Relaxed structures from a DFT study of the reaction H* + H* → H2(g) (recombinative desorption) at neighbouring atoms of two dimers in one row (Ge-H and Ge-H) on H-covered Si(001)-2×1, with its top two layers of Ge

They can include metastable forms and reference structures, such as a clean host or a free molecule. Learned potentials proposed many of the starting structures, and made any amorphous part.

A slab (Ge32H46Si80), relaxed in r2SCAN+rVV10 with the first 64 atoms held:
158
Lattice="15.3748 0 0 0 15.3748 0 0 0 22.5" pbc="T T F"
H 1.922 0.789 6
H 5.766 0.789 6
H 9.609 0.789 6
H 13.453 0.789 6
H 1.922 3.055 6
H 5.766 3.055 6
H 9.609 3.055 6
H 13.453 3.055 6
H 1.922 4.633 6
H 5.766 4.633 6
H 9.609 4.633 6
H 13.453 4.633 6
H 1.922 6.899 6
H 5.766 6.899 6
H 9.609 6.899 6
H 13.453 6.899 6
H 1.922 8.476 6
H 5.766 8.476 6
H 9.609 8.476 6
H 13.453 8.476 6
H 1.922 10.742 6
H 5.766 10.742 6
H 9.609 10.742 6
H 13.453 10.742 6
H 1.922 12.32 6
H 5.766 12.32 6
H 9.609 12.32 6
H 13.453 12.32 6
H 1.922 14.586 6
H 5.766 14.586 6
H 9.609 14.586 6
H 13.453 14.586 6
Si 1.922 1.922 6.968
Si 5.766 1.922 6.968
Si 9.609 1.922 6.968
Si 13.453 1.922 6.968
Si 1.922 5.766 6.968
Si 5.766 5.766 6.968
Si 9.609 5.766 6.968
Si 13.453 5.766 6.968
Si 1.922 9.609 6.968
Si 5.766 9.609 6.968
Si 9.609 9.609 6.968
Si 13.453 9.609 6.968
Si 1.922 13.453 6.968
Si 5.766 13.453 6.968
Si 9.609 13.453 6.968
Si 13.453 13.453 6.968
Si 0 1.922 8.327
Si 3.844 1.922 8.327
Si 7.687 1.922 8.327
Si 11.531 1.922 8.327
Si 0 5.766 8.327
Si 3.844 5.766 8.327
Si 7.687 5.766 8.327
Si 11.531 5.766 8.327
Si 0 9.609 8.327
Si 3.844 9.609 8.327
Si 7.687 9.609 8.327
Si 11.531 9.609 8.327
Si 0 13.453 8.327
Si 3.844 13.453 8.327
Si 7.687 13.453 8.327
Si 11.531 13.453 8.327
Si 3.875 0 9.687
Si 7.663 0 9.686
Si 11.554 0 9.686
Si 15.349 0 9.684
Si 3.863 3.842 9.677
Si 7.66 3.844 9.68
Si 11.563 3.844 9.68
Si 15.353 3.842 9.68
Si 3.871 7.69 9.683
Si 7.666 7.689 9.685
Si 11.559 7.69 9.686
Si 15.351 7.688 9.683
Si 3.864 11.534 9.68
Si 7.656 11.528 9.689
Si 11.545 11.523 9.697
Si 15.347 11.533 9.682
Si 1.924 -0.001 10.973
Si 1.922 3.842 10.974
Si 9.611 3.825 10.964
Si 1.924 7.69 10.974
Si 9.612 7.698 10.984
Si 1.919 11.536 10.972
Si 9.592 11.522 11.001
Si 9.607 15.358 10.98
Si 5.758 3.834 11.096
Si 13.461 3.837 11.105
Si 5.771 7.701 11.109
Si 13.457 7.695 11.112
Si 13.454 11.539 11.109
Si 5.753 11.55 11.107
Si 5.772 15.369 11.119
Si 13.453 15.37 11.111
Si 1.924 1.92 12.288
Si 9.611 1.912 12.288
Si 1.926 5.766 12.285
Si 9.64 5.759 12.265
Si 1.924 9.614 12.286
Si 9.595 13.445 12.31
Si 1.925 13.455 12.291
Si 9.625 9.589 12.353
Si 5.768 1.925 12.499
Si 13.456 1.919 12.498
Si 5.741 5.762 12.466
Si 13.477 5.761 12.483
Si 5.763 9.629 12.492
Si 13.464 9.622 12.5
Si 5.801 13.456 12.522
Si 13.442 13.453 12.508
Ge 0.086 1.919 13.8
Ge 3.762 1.919 13.799
Ge 7.774 1.919 13.8
Ge 11.45 1.906 13.797
Ge 7.745 5.725 13.75
Ge 11.479 5.747 13.782
Ge 0.094 5.766 13.801
Ge 3.76 5.765 13.8
Ge 0.092 9.617 13.8
Ge 3.761 9.622 13.796
Ge 11.489 9.695 13.838
Ge 11.437 13.427 13.807
Ge 0.082 13.453 13.797
Ge 3.772 13.455 13.792
Ge 7.71 9.88 13.868
Ge 7.792 13.354 13.853
Ge 8.49 7.788 14.689
Ge 0.687 3.842 15.122
Ge 3.163 3.841 15.121
Ge 8.4 3.844 15.121
Ge 10.872 3.838 15.117
Ge 0.693 7.693 15.118
Ge 3.17 7.695 15.115
Ge 10.938 7.704 15.07
Ge 0.69 11.538 15.125
Ge 3.165 11.541 15.124
Ge 8.356 15.35 15.103
Ge 0.688 15.372 15.123
Ge 3.163 15.371 15.121
Ge 10.834 15.361 15.117
Ge 10.745 11.562 15.185
Ge 8.212 11.603 15.566
H 0.09 0.002 16.537
H 3.76 0.003 16.535
H 7.784 0.022 16.53
H 11.439 0.005 16.529
H 0.091 3.847 16.537
H 3.761 3.848 16.536
H 7.783 3.9 16.525
H 11.457 3.858 16.536
H 0.101 7.687 16.535
H 3.766 7.69 16.53
H 0.089 11.531 16.538
H 3.766 11.531 16.537
H 11.543 11.559 16.505
H 11.294 7.648 16.561

A slab (Ge32H46Si80), relaxed in r2SCAN+rVV10 with the first 64 atoms held:
158
Lattice="15.3748 0 0 0 15.3748 0 0 0 22.5" pbc="T T F"
H 1.922 0.789 6
H 5.766 0.789 6
H 9.609 0.789 6
H 13.453 0.789 6
H 1.922 3.055 6
H 5.766 3.055 6
H 9.609 3.055 6
H 13.453 3.055 6
H 1.922 4.633 6
H 5.766 4.633 6
H 9.609 4.633 6
H 13.453 4.633 6
H 1.922 6.899 6
H 5.766 6.899 6
H 9.609 6.899 6
H 13.453 6.899 6
H 1.922 8.476 6
H 5.766 8.476 6
H 9.609 8.476 6
H 13.453 8.476 6
H 1.922 10.742 6
H 5.766 10.742 6
H 9.609 10.742 6
H 13.453 10.742 6
H 1.922 12.32 6
H 5.766 12.32 6
H 9.609 12.32 6
H 13.453 12.32 6
H 1.922 14.586 6
H 5.766 14.586 6
H 9.609 14.586 6
H 13.453 14.586 6
Si 1.922 1.922 6.968
Si 5.766 1.922 6.968
Si 9.609 1.922 6.968
Si 13.453 1.922 6.968
Si 1.922 5.766 6.968
Si 5.766 5.766 6.968
Si 9.609 5.766 6.968
Si 13.453 5.766 6.968
Si 1.922 9.609 6.968
Si 5.766 9.609 6.968
Si 9.609 9.609 6.968
Si 13.453 9.609 6.968
Si 1.922 13.453 6.968
Si 5.766 13.453 6.968
Si 9.609 13.453 6.968
Si 13.453 13.453 6.968
Si 0 1.922 8.327
Si 3.844 1.922 8.327
Si 7.687 1.922 8.327
Si 11.531 1.922 8.327
Si 0 5.766 8.327
Si 3.844 5.766 8.327
Si 7.687 5.766 8.327
Si 11.531 5.766 8.327
Si 0 9.609 8.327
Si 3.844 9.609 8.327
Si 7.687 9.609 8.327
Si 11.531 9.609 8.327
Si 0 13.453 8.327
Si 3.844 13.453 8.327
Si 7.687 13.453 8.327
Si 11.531 13.453 8.327
Si 3.864 0.002 9.677
Si 7.66 0 9.68
Si 11.564 -0.001 9.68
Si 15.354 0.001 9.68
Si 3.874 3.844 9.687
Si 7.663 3.843 9.686
Si 11.554 3.844 9.687
Si 15.349 3.844 9.684
Si 3.864 7.685 9.68
Si 7.655 7.69 9.689
Si 11.545 7.695 9.697
Si 15.347 7.686 9.682
Si 3.871 11.528 9.683
Si 7.666 11.529 9.685
Si 11.561 11.528 9.685
Si 15.352 11.53 9.683
Si 1.923 0.002 10.975
Si 9.611 0.021 10.963
Si 1.923 3.845 10.973
Si 9.607 3.861 10.98
Si 1.919 7.682 10.973
Si 9.59 7.694 11.001
Si 1.925 11.528 10.975
Si 9.613 11.522 10.981
Si 5.758 0.01 11.096
Si 13.462 0.006 11.105
Si 5.771 3.849 11.119
Si 13.453 3.848 11.111
Si 5.753 7.667 11.107
Si 13.455 7.679 11.11
Si 5.771 11.517 11.109
Si 13.458 11.523 11.112
Si 1.924 1.923 12.289
Si 9.611 1.932 12.288
Si 1.925 5.763 12.292
Si 9.595 5.772 12.311
Si 1.925 9.604 12.286
Si 9.627 9.631 12.349
Si 1.928 13.452 12.286
Si 9.644 13.461 12.262
Si 5.768 1.919 12.499
Si 13.457 1.925 12.499
Si 5.799 5.761 12.523
Si 13.443 5.765 12.509
Si 5.763 9.589 12.491
Si 13.467 9.596 12.499
Si 5.741 13.456 12.465
Si 13.48 13.457 12.483
Ge 7.749 13.491 13.745
Ge 0.087 1.924 13.801
Ge 3.762 1.925 13.8
Ge 7.774 1.921 13.8
Ge 11.451 1.939 13.797
Ge 0.083 5.764 13.799
Ge 3.771 5.763 13.793
Ge 11.438 5.792 13.808
Ge 11.489 9.523 13.836
Ge 0.093 9.601 13.802
Ge 3.761 9.596 13.796
Ge 0.096 13.452 13.801
Ge 3.761 13.454 13.802
Ge 11.482 13.474 13.781
Ge 7.791 5.856 13.853
Ge 7.712 9.334 13.865
Ge 8.496 11.427 14.679
Ge 0.689 0.002 15.123
Ge 3.164 0.003 15.123
Ge 10.873 0.006 15.117
Ge 0.688 3.845 15.124
Ge 3.163 3.848 15.123
Ge 8.356 3.863 15.105
Ge 10.834 3.857 15.118
Ge 0.691 7.68 15.127
Ge 3.166 7.677 15.125
Ge 0.695 11.526 15.119
Ge 3.171 11.523 15.116
Ge 10.942 11.515 15.068
Ge 8.402 15.37 15.119
Ge 10.746 7.658 15.185
Ge 8.213 7.611 15.563
H 0.09 3.84 16.538
H 3.761 3.841 16.537
H 7.784 3.819 16.532
H 11.44 3.839 16.53
H 0.091 7.687 16.54
H 3.768 7.688 16.537
H 11.547 7.666 16.503
H 0.103 11.53 16.536
H 3.767 11.529 16.531
H 7.783 15.312 16.522
H 0.092 15.369 16.537
H 3.762 15.372 16.537
H 11.458 15.361 16.536
H 11.295 11.569 16.559

A slab (Ge32H48Si80), relaxed in r2SCAN+rVV10 with the first 64 atoms held:
160
Lattice="15.3748 0 0 0 15.3748 0 0 0 22.5" pbc="T T F"
H 1.922 0.789 6
H 5.766 0.789 6
H 9.609 0.789 6
H 13.453 0.789 6
H 1.922 3.055 6
H 5.766 3.055 6
H 9.609 3.055 6
H 13.453 3.055 6
H 1.922 4.633 6
H 5.766 4.633 6
H 9.609 4.633 6
H 13.453 4.633 6
H 1.922 6.899 6
H 5.766 6.899 6
H 9.609 6.899 6
H 13.453 6.899 6
H 1.922 8.476 6
H 5.766 8.476 6
H 9.609 8.476 6
H 13.453 8.476 6
H 1.922 10.742 6
H 5.766 10.742 6
H 9.609 10.742 6
H 13.453 10.742 6
H 1.922 12.32 6
H 5.766 12.32 6
H 9.609 12.32 6
H 13.453 12.32 6
H 1.922 14.586 6
H 5.766 14.586 6
H 9.609 14.586 6
H 13.453 14.586 6
Si 1.922 1.922 6.968
Si 5.766 1.922 6.968
Si 9.609 1.922 6.968
Si 13.453 1.922 6.968
Si 1.922 5.766 6.968
Si 5.766 5.766 6.968
Si 9.609 5.766 6.968
Si 13.453 5.766 6.968
Si 1.922 9.609 6.968
Si 5.766 9.609 6.968
Si 9.609 9.609 6.968
Si 13.453 9.609 6.968
Si 1.922 13.453 6.968
Si 5.766 13.453 6.968
Si 9.609 13.453 6.968
Si 13.453 13.453 6.968
Si 0 1.922 8.327
Si 3.844 1.922 8.327
Si 7.687 1.922 8.327
Si 11.531 1.922 8.327
Si 0 5.766 8.327
Si 3.844 5.766 8.327
Si 7.687 5.766 8.327
Si 11.531 5.766 8.327
Si 0 9.609 8.327
Si 3.844 9.609 8.327
Si 7.687 9.609 8.327
Si 11.531 9.609 8.327
Si 0 13.453 8.327
Si 3.844 13.453 8.327
Si 7.687 13.453 8.327
Si 11.531 13.453 8.327
Si 3.869 0 9.684
Si 7.662 0 9.684
Si 11.557 0 9.684
Si 15.349 0 9.684
Si 3.869 3.844 9.684
Si 7.662 3.844 9.684
Si 11.557 3.844 9.684
Si 15.349 3.844 9.684
Si 3.869 7.687 9.684
Si 7.662 7.687 9.684
Si 11.557 7.687 9.684
Si 15.349 7.687 9.684
Si 3.869 11.531 9.684
Si 7.662 11.531 9.684
Si 11.557 11.531 9.684
Si 15.349 11.531 9.684
Si 1.922 0 10.975
Si 9.609 0 10.975
Si 1.922 3.844 10.975
Si 9.609 3.844 10.975
Si 1.922 7.687 10.975
Si 9.609 7.687 10.975
Si 1.922 11.531 10.975
Si 9.609 11.531 10.975
Si 5.766 0 11.111
Si 13.453 0 11.111
Si 5.766 3.844 11.111
Si 13.453 3.844 11.111
Si 5.766 7.687 11.111
Si 13.453 7.687 11.111
Si 5.766 11.531 11.111
Si 13.453 11.531 11.111
Si 1.922 1.922 12.29
Si 9.609 1.922 12.29
Si 1.922 5.766 12.29
Si 9.609 5.766 12.289
Si 1.922 9.609 12.29
Si 9.609 9.609 12.29
Si 1.922 13.453 12.29
Si 9.609 13.453 12.29
Si 5.766 1.922 12.501
Si 13.453 1.922 12.501
Si 5.766 5.765 12.501
Si 13.453 5.766 12.501
Si 5.766 9.609 12.501
Si 13.453 9.609 12.501
Si 5.766 13.453 12.501
Si 13.453 13.453 12.501
Ge 0.084 1.922 13.801
Ge 3.76 1.922 13.801
Ge 7.771 1.922 13.801
Ge 11.447 1.922 13.801
Ge 0.084 5.765 13.801
Ge 3.76 5.766 13.801
Ge 7.772 5.765 13.8
Ge 11.447 5.766 13.801
Ge 0.084 9.609 13.801
Ge 3.76 9.609 13.801
Ge 7.771 9.609 13.801
Ge 11.447 9.609 13.801
Ge 0.084 13.453 13.801
Ge 3.76 13.453 13.801
Ge 7.771 13.453 13.801
Ge 11.447 13.453 13.801
Ge 0.684 0 15.124
Ge 3.159 0 15.124
Ge 8.372 0 15.124
Ge 10.847 0 15.124
Ge 0.684 3.844 15.124
Ge 3.159 3.844 15.124
Ge 8.372 3.844 15.124
Ge 10.847 3.844 15.124
Ge 0.684 7.687 15.124
Ge 3.16 7.688 15.124
Ge 8.371 7.687 15.123
Ge 10.846 7.687 15.124
Ge 0.684 11.531 15.124
Ge 3.159 11.531 15.124
Ge 8.372 11.531 15.124
Ge 10.847 11.531 15.124
H 0.087 0 16.539
H 3.757 0.001 16.538
H 7.774 -0.001 16.539
H 11.444 0 16.539
H 0.087 3.843 16.538
H 3.757 3.844 16.539
H 7.774 3.844 16.538
H 11.444 3.844 16.538
H 0.087 7.687 16.539
H 3.757 7.688 16.539
H 7.774 7.687 16.538
H 11.443 7.687 16.539
H 0.087 11.53 16.538
H 3.757 11.532 16.538
H 7.774 11.53 16.539
H 11.444 11.532 16.538

A slab (Ge32H46Si80), relaxed in r2SCAN+rVV10 with the first 64 atoms held:
158
Lattice="15.3748 0 0 0 15.3748 0 0 0 22.5" pbc="T T F"
H 1.922 0.789 6
H 5.766 0.789 6
H 9.609 0.789 6
H 13.453 0.789 6
H 1.922 3.055 6
H 5.766 3.055 6
H 9.609 3.055 6
H 13.453 3.055 6
H 1.922 4.633 6
H 5.766 4.633 6
H 9.609 4.633 6
H 13.453 4.633 6
H 1.922 6.899 6
H 5.766 6.899 6
H 9.609 6.899 6
H 13.453 6.899 6
H 1.922 8.476 6
H 5.766 8.476 6
H 9.609 8.476 6
H 13.453 8.476 6
H 1.922 10.742 6
H 5.766 10.742 6
H 9.609 10.742 6
H 13.453 10.742 6
H 1.922 12.32 6
H 5.766 12.32 6
H 9.609 12.32 6
H 13.453 12.32 6
H 1.922 14.586 6
H 5.766 14.586 6
H 9.609 14.586 6
H 13.453 14.586 6
Si 1.922 1.922 6.968
Si 5.766 1.922 6.968
Si 9.609 1.922 6.968
Si 13.453 1.922 6.968
Si 1.922 5.766 6.968
Si 5.766 5.766 6.968
Si 9.609 5.766 6.968
Si 13.453 5.766 6.968
Si 1.922 9.609 6.968
Si 5.766 9.609 6.968
Si 9.609 9.609 6.968
Si 13.453 9.609 6.968
Si 1.922 13.453 6.968
Si 5.766 13.453 6.968
Si 9.609 13.453 6.968
Si 13.453 13.453 6.968
Si 0 1.922 8.327
Si 3.844 1.922 8.327
Si 7.687 1.922 8.327
Si 11.531 1.922 8.327
Si 0 5.766 8.327
Si 3.844 5.766 8.327
Si 7.687 5.766 8.327
Si 11.531 5.766 8.327
Si 0 9.609 8.327
Si 3.844 9.609 8.327
Si 7.687 9.609 8.327
Si 11.531 9.609 8.327
Si 0 13.453 8.327
Si 3.844 13.453 8.327
Si 7.687 13.453 8.327
Si 11.531 13.453 8.327
Si 3.869 0 9.682
Si 7.662 0 9.683
Si 11.559 0 9.682
Si 15.351 0.001 9.682
Si 3.868 3.843 9.682
Si 7.662 3.844 9.683
Si 11.558 3.844 9.683
Si 15.351 3.843 9.683
Si 3.869 7.687 9.683
Si 7.663 7.689 9.687
Si 11.554 7.689 9.689
Si 15.35 7.687 9.683
Si 3.868 11.531 9.683
Si 7.662 11.53 9.686
Si 11.553 11.529 9.689
Si 15.349 11.532 9.683
Si 1.923 0 10.975
Si 9.61 0 10.972
Si 1.922 3.843 10.974
Si 9.61 3.844 10.973
Si 1.922 7.687 10.974
Si 9.605 7.693 10.988
Si 1.922 11.532 10.974
Si 9.604 11.526 10.988
Si 5.765 0.002 11.108
Si 13.456 0.002 11.108
Si 5.764 3.841 11.107
Si 13.456 3.842 11.108
Si 5.764 7.686 11.11
Si 13.455 7.686 11.111
Si 5.764 11.532 11.11
Si 13.455 11.532 11.111
Si 1.923 1.922 12.289
Si 9.611 1.922 12.285
Si 1.923 5.765 12.289
Si 9.616 5.767 12.29
Si 1.924 9.609 12.288
Si 9.625 9.609 12.323
Si 1.923 13.453 12.289
Si 9.616 13.452 12.29
Si 5.766 1.922 12.499
Si 13.455 1.922 12.5
Si 5.763 5.763 12.495
Si 13.458 5.762 12.498
Si 5.76 9.609 12.497
Si 13.463 9.609 12.498
Si 5.764 13.455 12.496
Si 13.458 13.456 12.497
Ge 0.085 1.922 13.801
Ge 3.761 1.922 13.8
Ge 7.773 1.921 13.795
Ge 11.448 1.922 13.797
Ge 0.086 5.765 13.801
Ge 3.761 5.764 13.8
Ge 7.765 5.763 13.794
Ge 11.456 5.76 13.798
Ge 0.09 9.609 13.801
Ge 3.759 9.61 13.8
Ge 7.747 9.61 13.822
Ge 11.476 9.61 13.819
Ge 0.086 13.453 13.8
Ge 3.761 13.454 13.8
Ge 7.765 13.453 13.795
Ge 11.456 13.459 13.798
Ge 0.686 0 15.124
Ge 3.161 0.001 15.124
Ge 8.37 0 15.116
Ge 10.844 0.002 15.123
Ge 0.686 3.843 15.124
Ge 3.161 3.843 15.124
Ge 8.37 3.842 15.116
Ge 10.844 3.842 15.122
Ge 0.688 7.687 15.123
Ge 3.163 7.687 15.123
Ge 8.367 7.68 15.137
Ge 10.864 7.681 15.124
Ge 0.687 11.532 15.123
Ge 3.163 11.532 15.123
Ge 8.367 11.539 15.141
Ge 10.863 11.538 15.125
H 0.088 -0.001 16.538
H 3.759 0.001 16.538
H 7.772 0.002 16.53
H 11.442 0.003 16.537
H 0.089 3.843 16.538
H 3.759 3.843 16.538
H 7.773 3.84 16.53
H 11.442 3.842 16.537
H 0.09 7.687 16.537
H 3.762 7.688 16.536
H 11.467 7.668 16.536
H 0.09 11.53 16.538
H 3.759 11.532 16.537
H 11.469 11.551 16.536
